Relaxed surfaces of MgWO4 (P2/c)

Miller indices refer to the conventional cell with roughly a = 4.7 Å, b = 5.7 Å, c = 4.9 Å, beta = 90.9°. A slab's termination, or an adsorbate's site, needn't be the most stable one. Unless it was free, the lattice is the bulk crystal's, which may come from another functional.

A (010) slab (6 Mg, 24 O and 6 W atoms), relaxed in r2SCAN with the first 18 atoms held:
36
Lattice="4.6848 0 0 -0.0433 4.9227 0 0 0 30.4026" pbc="T T F"
Mg -0.032 3.692 11.384
O 1.134 0.49 11.659
O 3.529 1.971 11.659
O 1.112 2.951 13.057
O 3.508 4.433 13.057
Mg -0.011 1.231 13.332
W 2.31 3.692 14.162
O 1.328 0.312 14.59
O 3.335 2.15 14.59
O 1.306 2.773 15.812
O 3.314 4.611 15.812
W 2.332 1.231 16.24
Mg -0.032 3.692 17.071
O 1.134 0.49 17.346
O 3.529 1.971 17.346
O 1.112 2.951 18.743
O 3.508 4.433 18.743
Mg -0.011 1.231 19.019
O 1.19 2.812 7.346
O 3.43 4.572 7.346
Mg -0.011 1.231 7.88
W 2.31 3.692 8.408
O 1.311 0.273 8.913
O 3.352 2.188 8.913
O 1.298 2.754 10.11
O 3.322 4.63 10.11
W 2.332 1.231 10.558
W 2.31 3.692 19.844
O 1.319 0.292 20.293
O 3.344 2.169 20.293
O 1.289 2.735 21.49
O 3.331 4.649 21.49
W 2.332 1.231 21.994
Mg -0.032 3.692 22.522
O 1.211 0.35 23.057
O 3.452 2.111 23.057
